Relaxed structures: P63/mmc AuSn(0001) on Fm-3m Ag(111)

4 cells of AuSn(0001) on 9 of Ag(111), with [1-210] along [10-1]; the film is strained by −0.1% and −0.1% in the plane and +0.4% along its normal. The learned potential PET-MAD placed the film on the substrate, for up to three pairs of terminations. DFT then relaxed up to 6 Å on each side of the interface, with the rest of the substrate held and the rest of the film rigid, and the same atoms of each slab alone.

The strained slab of P63/mmc AuSn(0001) alone (20 Au and 20 Sn atoms), relaxed in r2SCAN+rVV10:
40
Lattice="8.6606 0 0 -4.3303 7.5003 0 0 0 25.92" pbc="T T F"
Sn 6.877 0.715 7.414
Sn 2.649 0.896 7.479
Sn 0.725 4.427 7.455
Sn 5.163 4.66 7.46
Au 4.812 2.171 8.338
Au 2.868 5.729 8.349
Au 0.342 1.95 8.388
Au -1.315 5.91 8.367
Au 2.556 3.244 9.596
Au -1.7 3.417 9.597
Au -3.637 6.956 9.6
Au 0.774 7.173 9.623
Sn 7.188 0.851 10.92
Sn 0.508 4.575 10.935
Sn 2.773 0.775 10.952
Sn 4.809 4.513 10.96
Au -1.636 3.267 12.401
Au 2.694 3.267 12.401
Au -3.802 7.017 12.401
Au 0.529 7.017 12.401
Sn 0.529 2.017 13.803
Sn 4.859 2.017 13.803
Sn -1.636 5.767 13.803
Sn 2.694 5.767 13.803
Au -1.637 3.265 15.209
Au 2.693 3.265 15.209
Au -3.802 7.015 15.209
Au 0.528 7.015 15.209
Sn 2.693 0.764 16.641
Sn 7.023 0.764 16.641
Sn 0.527 4.515 16.641
Sn 4.858 4.515 16.641
Au -1.64 3.262 18.09
Au 2.691 3.262 18.09
Au -3.805 7.012 18.09
Au 0.525 7.012 18.09
Sn 0.525 2.011 19.281
Sn 4.855 2.011 19.281
Sn -1.64 5.762 19.281
Sn 2.69 5.762 19.281

The interface (45 Ag, 20 Au and 20 Sn atoms), relaxed in r2SCAN+rVV10:
85
Lattice="8.6606 0 0 -4.3303 7.5003 0 0 0 38.4" pbc="T T F"
Ag 0.001 1.666 7.098
Ag 2.888 1.666 7.098
Ag 5.775 1.666 7.098
Ag -1.442 4.166 7.098
Ag 1.445 4.166 7.098
Ag 4.332 4.166 7.098
Ag -2.886 6.666 7.098
Ag 0.001 6.666 7.098
Ag 2.888 6.666 7.098
Ag 1.445 2.496 9.457
Ag 4.332 2.496 9.457
Ag 7.218 2.496 9.457
Ag 0.001 4.996 9.457
Ag 2.888 4.996 9.457
Ag 5.775 4.996 9.457
Ag -1.442 7.497 9.457
Ag 1.445 7.497 9.457
Ag 4.332 7.497 9.457
Ag 1.443 0.833 11.807
Ag 4.33 0.833 11.807
Ag 7.217 0.833 11.807
Ag 0 3.334 11.807
Ag 2.887 3.334 11.807
Ag 5.774 3.334 11.807
Ag -1.443 5.834 11.807
Ag 1.443 5.834 11.807
Ag 4.33 5.834 11.807
Ag 0.003 1.663 14.081
Ag 2.928 1.665 14.131
Ag 1.459 4.191 14.136
Ag -2.867 6.631 14.136
Ag 2.875 6.642 14.141
Ag 0.015 6.659 14.133
Ag 5.76 1.661 14.157
Ag -1.448 4.181 14.156
Ag 4.337 4.163 14.258
Ag 0.019 0.009 16.363
Ag -1.401 2.477 16.404
Ag 1.447 2.481 16.352
Ag -1.438 7.498 16.444
Ag 0.019 4.985 16.504
Ag 1.465 7.492 16.512
Ag 4.34 2.474 16.683
Ag -2.858 5.005 16.697
Ag 2.891 4.996 16.682
Sn 2.044 3.007 18.913
Sn 6.307 2.992 18.906
Sn -0.152 6.723 18.858
Sn 4.162 6.678 18.912
Au -0.161 1.726 19.978
Au 4.17 1.715 20.026
Au -2.316 5.483 20.026
Au 1.987 5.487 20.041
Sn 1.989 0.486 21.442
Sn 6.333 0.488 21.45
Sn -0.172 4.221 21.447
Sn 4.162 4.23 21.469
Au -0.129 1.707 22.853
Au 4.196 1.699 22.865
Au -2.29 5.465 22.864
Au 2.027 5.461 22.87
Sn 2.071 2.937 24.255
Sn 6.401 2.937 24.255
Sn -0.094 6.687 24.255
Sn 4.236 6.687 24.255
Au -0.094 1.687 25.657
Au 4.236 1.687 25.657
Au -2.259 5.437 25.657
Au 2.071 5.437 25.657
Sn 2.073 0.438 27.097
Sn 6.403 0.438 27.097
Sn -0.092 4.188 27.097
Sn 4.238 4.188 27.097
Au -0.092 1.69 28.459
Au 4.239 1.69 28.459
Au -2.257 5.44 28.459
Au 2.073 5.44 28.459
Sn 2.066 2.929 30.097
Sn 6.396 2.929 30.097
Sn -0.099 6.679 30.097
Sn 4.231 6.679 30.097
Au -0.101 1.676 31.271
Au 4.23 1.676 31.271
Au -2.266 5.426 31.271
Au 2.064 5.426 31.271

The strained slab of P63/mmc AuSn(0001) alone (20 Au and 20 Sn atoms), relaxed in r2SCAN+rVV10:
40
Lattice="8.6606 0 0 -4.3303 7.5003 0 0 0 25.6" pbc="T T F"
Sn 1.97 2.996 6.591
Sn 6.3 2.996 6.591
Sn -0.195 6.746 6.591
Sn 4.135 6.746 6.591
Au -0.209 1.753 7.778
Au 4.122 1.753 7.778
Au -2.374 5.503 7.778
Au 1.957 5.503 7.778
Sn 1.962 0.501 9.199
Sn 6.292 0.501 9.199
Sn -0.204 4.251 9.199
Sn 4.127 4.251 9.199
Au -0.17 1.732 10.637
Au 4.16 1.732 10.637
Au -2.335 5.482 10.637
Au 1.995 5.482 10.637
Sn 2 2.98 12.031
Sn 6.33 2.98 12.031
Sn -0.165 6.73 12.031
Sn 4.165 6.73 12.031
Au -0.165 1.729 13.433
Au 4.165 1.729 13.433
Au -2.331 5.48 13.433
Au 2 5.48 13.433
Sn 2.002 0.481 14.872
Sn 6.332 0.481 14.872
Sn -0.163 4.231 14.872
Sn 4.167 4.231 14.872
Au -0.163 1.732 16.234
Au 4.167 1.732 16.234
Au -2.328 5.483 16.234
Au 2.002 5.483 16.234
Sn 1.995 2.972 17.873
Sn 6.325 2.972 17.873
Sn -0.17 6.722 17.873
Sn 4.16 6.722 17.873
Au -0.172 1.719 19.047
Au 4.159 1.719 19.047
Au -2.337 5.469 19.047
Au 1.993 5.469 19.047
